Relaxed structures from a DFT study of Ge on Al's site at the 1/2⟨110⟩ edge dislocation in Al (Fm-3m)

They can include metastable forms and reference structures, such as a clean host or a free molecule. Learned potentials proposed many of the starting structures, and made any amorphous part.

The defect in the perfect supercell (Al287Ge), relaxed in PBEsol with the first 48 atoms held:
288
Lattice="22.7141 0 0 11.357 20.8642 0 0 0 9.8355" pbc="T T T"
Al 5.679 6.955 0
Al 8.518 6.955 0
Al 11.357 6.955 0
Al 14.196 6.955 0
Al 9.937 2.318 0.82
Al 18.455 9.273 0.82
Al 21.294 9.273 0.82
Al 24.134 9.273 0.82
Al 21.294 16.228 0.82
Al 8.518 4.637 1.639
Al 11.357 4.637 1.639
Al 19.875 11.591 1.639
Al 22.714 11.591 1.639
Al 9.937 0 2.459
Al 7.098 6.955 2.459
Al 9.937 6.955 2.459
Al 12.777 6.955 2.459
Al 21.294 13.91 2.459
Al 17.036 9.273 3.279
Al 19.875 9.273 3.279
Al 22.714 9.273 3.279
Al 25.553 9.273 3.279
Al 9.937 4.637 4.098
Al 21.294 11.591 4.098
Al 5.679 6.955 4.918
Al 8.518 6.955 4.918
Al 11.357 6.955 4.918
Al 14.196 6.955 4.918
Al 9.937 2.318 5.737
Al 18.455 9.273 5.737
Al 21.294 9.273 5.737
Al 24.134 9.273 5.737
Al 21.294 16.228 5.737
Al 8.518 4.637 6.557
Al 11.357 4.637 6.557
Al 19.875 11.591 6.557
Al 22.714 11.591 6.557
Al 9.937 0 7.377
Al 7.098 6.955 7.377
Al 9.937 6.955 7.377
Al 12.777 6.955 7.377
Al 21.294 13.91 7.377
Al 17.036 9.273 8.196
Al 19.875 9.273 8.196
Al 22.714 9.273 8.196
Al 25.553 9.273 8.196
Al 9.937 4.637 9.016
Al 21.294 11.591 9.016
Al 0.01 0.013 0.003
Al 2.845 0.002 0.001
Al 5.68 0 0
Al 8.518 0.001 0
Al 11.355 0 -0.001
Al 14.194 0 -0.001
Al 17.029 0.001 0.002
Al 19.865 0.011 0.003
Al 17.034 6.955 0
Al 19.873 6.955 0.001
Al 22.713 6.955 0
Al 25.554 6.955 0.001
Al 8.517 13.905 0.001
Al 11.358 13.905 0
Al 14.196 13.91 0
Al 17.037 13.91 0
Al 19.875 13.909 -0.001
Al 22.714 13.91 0
Al 25.553 13.909 0
Al 28.392 13.911 0
Al 1.422 2.322 0.82
Al 4.26 2.319 0.821
Al 7.099 2.319 0.82
Al 12.775 2.319 0.82
Al 15.613 2.32 0.82
Al 18.451 2.322 0.82
Al 21.293 2.323 0.818
Al 7.098 9.273 0.819
Al 9.938 9.273 0.821
Al 12.778 9.273 0.819
Al 15.616 9.272 0.819
Al 26.973 9.273 0.82
Al 9.937 16.216 0.83
Al 12.773 16.231 0.818
Al 15.617 16.229 0.818
Al 18.455 16.227 0.82
Al 24.133 16.227 0.819
Al 26.972 16.228 0.819
Al 29.815 16.232 0.818
Al 2.84 4.639 1.64
Al 5.679 4.637 1.641
Al 14.195 4.637 1.64
Al 17.034 4.638 1.64
Al 19.873 4.638 1.64
Al 22.713 4.638 1.639
Al 8.518 11.591 1.641
Al 11.357 11.591 1.641
Al 14.197 11.59 1.639
Al 17.036 11.591 1.639
Al 25.553 11.592 1.639
Al 28.392 11.591 1.639
Al 14.201 18.548 1.64
Al 17.038 18.546 1.639
Al 19.875 18.547 1.64
Al 22.712 18.546 1.638
Al 25.55 18.547 1.639
Al 28.386 18.549 1.64
Al 11.366 18.545 1.654
Al 31.223 18.546 1.651
Al 32.65 20.861 2.449
Al 1.424 0.002 2.461
Al 4.262 0.001 2.461
Al 7.099 0 2.459
Al 12.774 0.001 2.459
Al 15.611 0.003 2.461
Al 18.449 0.002 2.46
Al 4.259 6.955 2.459
Al 15.615 6.956 2.46
Al 18.454 6.955 2.46
Al 21.293 6.954 2.46
Al 24.134 6.955 2.459
Al 9.937 13.908 2.463
Al 12.778 13.911 2.459
Al 15.616 13.911 2.458
Al 18.455 13.909 2.459
Al 24.134 13.908 2.458
Al 26.972 13.909 2.458
Al 29.812 13.91 2.459
Al 2.84 2.321 3.28
Al 5.679 2.319 3.28
Al 8.518 2.319 3.278
Al 11.356 2.319 3.279
Al 14.196 2.319 3.279
Al 17.034 2.32 3.281
Al 19.874 2.318 3.277
Al 22.714 2.317 3.274
Al 5.679 9.274 3.279
Al 8.518 9.274 3.279
Al 11.358 9.273 3.28
Al 14.196 9.273 3.279
Al 11.357 16.227 3.286
Al 14.197 16.227 3.276
Al 17.037 16.228 3.277
Al 19.874 16.227 3.278
Al 22.713 16.229 3.279
Al 25.551 16.228 3.278
Al 28.391 16.227 3.276
Al 31.232 16.227 3.284
Al 4.259 4.636 4.099
Al 7.099 4.637 4.098
Al 12.776 4.638 4.098
Al 15.614 4.637 4.099
Al 18.454 4.637 4.099
Al 21.293 4.638 4.097
Al 24.134 4.636 4.098
Al 7.098 11.592 4.098
Al 9.938 11.59 4.1
Al 12.778 11.591 4.097
Al 15.617 11.591 4.097
Al 18.455 11.591 4.098
Al 24.132 11.591 4.098
Al 26.972 11.592 4.098
Al 12.781 18.546 4.099
Al 15.619 18.546 4.099
Al 18.456 18.545 4.097
Al 21.294 18.546 4.098
Al 24.132 18.547 4.099
Al 26.97 18.546 4.097
Al 29.807 18.546 4.098
Al 32.651 18.546 4.098
Al 0 0.001 4.912
Al 2.84 0.001 4.921
Al 5.68 0 4.918
Al 8.518 0 4.918
Al 11.357 0.001 4.918
Al 14.194 0 4.919
Al 17.035 0.001 4.92
Al 19.874 0 4.911
Al 17.035 6.955 4.917
Al 19.874 6.955 4.917
Al 22.714 6.954 4.918
Al 25.553 6.954 4.917
Al 8.518 13.911 4.922
Al 11.358 13.909 4.92
Al 14.198 13.908 4.915
Al 17.035 13.909 4.917
Al 19.875 13.909 4.917
Al 22.713 13.909 4.919
Al 25.553 13.909 4.917
Al 28.391 13.907 4.916
Al 1.419 2.318 5.737
Al 4.259 2.319 5.739
Al 7.097 2.32 5.738
Al 12.776 2.319 5.738
Al 15.615 2.317 5.738
Al 18.453 2.317 5.737
Al 21.294 2.32 5.733
Al 7.098 9.273 5.738
Al 9.938 9.274 5.737
Al 12.777 9.273 5.737
Al 15.617 9.272 5.737
Al 26.973 9.273 5.738
Al 9.938 16.231 5.747
Al 12.783 16.226 5.736
Al 15.62 16.225 5.736
Al 18.457 16.227 5.738
Al 24.132 16.228 5.737
Al 26.97 16.227 5.735
Al 29.807 16.226 5.736
Al 11.366 18.546 6.546
Al 31.222 18.547 6.543
Al 2.84 4.637 6.557
Al 5.679 4.636 6.557
Al 14.196 4.637 6.558
Al 17.035 4.638 6.557
Al 19.875 4.637 6.556
Al 22.714 4.637 6.556
Al 8.518 11.59 6.558
Al 11.358 11.59 6.556
Al 14.198 11.59 6.556
Al 17.037 11.591 6.556
Al 25.553 11.591 6.556
Al 28.391 11.589 6.556
Al 14.203 18.544 6.557
Al 17.038 18.545 6.558
Al 19.876 18.546 6.558
Al 22.713 18.546 6.557
Al 25.55 18.546 6.557
Al 28.387 18.544 6.557
Al 4.259 0 7.378
Al 7.098 0.001 7.378
Al 12.776 0.001 7.376
Al 15.614 -0.001 7.378
Al 21.294 0.012 7.366
Al 4.258 6.955 7.376
Al 15.616 6.955 7.377
Al 18.454 6.955 7.377
Al 21.294 6.955 7.375
Al 24.134 6.955 7.377
Al 9.939 13.905 7.378
Al 12.78 13.906 7.377
Al 15.618 13.908 7.376
Al 18.456 13.909 7.377
Al 24.132 13.909 7.377
Al 26.972 13.909 7.376
Al 29.809 13.906 7.377
Al 12.773 20.86 7.379
Al 29.815 20.861 7.379
Al 2.839 2.317 8.197
Al 5.678 2.319 8.196
Al 8.518 2.318 8.197
Al 11.356 2.319 8.197
Al 14.194 2.318 8.196
Al 17.036 2.318 8.197
Al 19.873 2.323 8.196
Al 22.714 2.323 8.196
Al 5.678 9.273 8.196
Al 8.519 9.273 8.197
Al 11.358 9.273 8.196
Al 14.198 9.273 8.197
Al 11.366 16.217 8.194
Al 14.202 16.227 8.195
Al 17.038 16.228 8.197
Al 19.876 16.228 8.197
Al 22.713 16.227 8.196
Al 25.551 16.228 8.196
Al 28.386 16.226 8.195
Al 31.221 16.215 8.193
Al 4.258 4.636 9.017
Al 7.098 4.637 9.016
Al 12.776 4.637 9.015
Al 15.616 4.637 9.016
Al 18.453 4.638 9.015
Al 21.294 4.64 9.015
Al 24.133 4.638 9.018
Al 7.098 11.59 9.014
Al 9.938 11.588 9.017
Al 12.778 11.59 9.017
Al 15.616 11.591 9.016
Al 18.456 11.591 9.016
Al 24.133 11.591 9.015
Al 26.974 11.592 9.015
Al 12.793 18.547 9.014
Al 15.62 18.546 9.017
Al 18.457 18.546 9.016
Al 21.294 18.546 9.016
Al 24.131 18.546 9.016
Al 26.968 18.546 9.015
Al 29.795 18.545 9.018
Ge 32.651 18.546 9.016
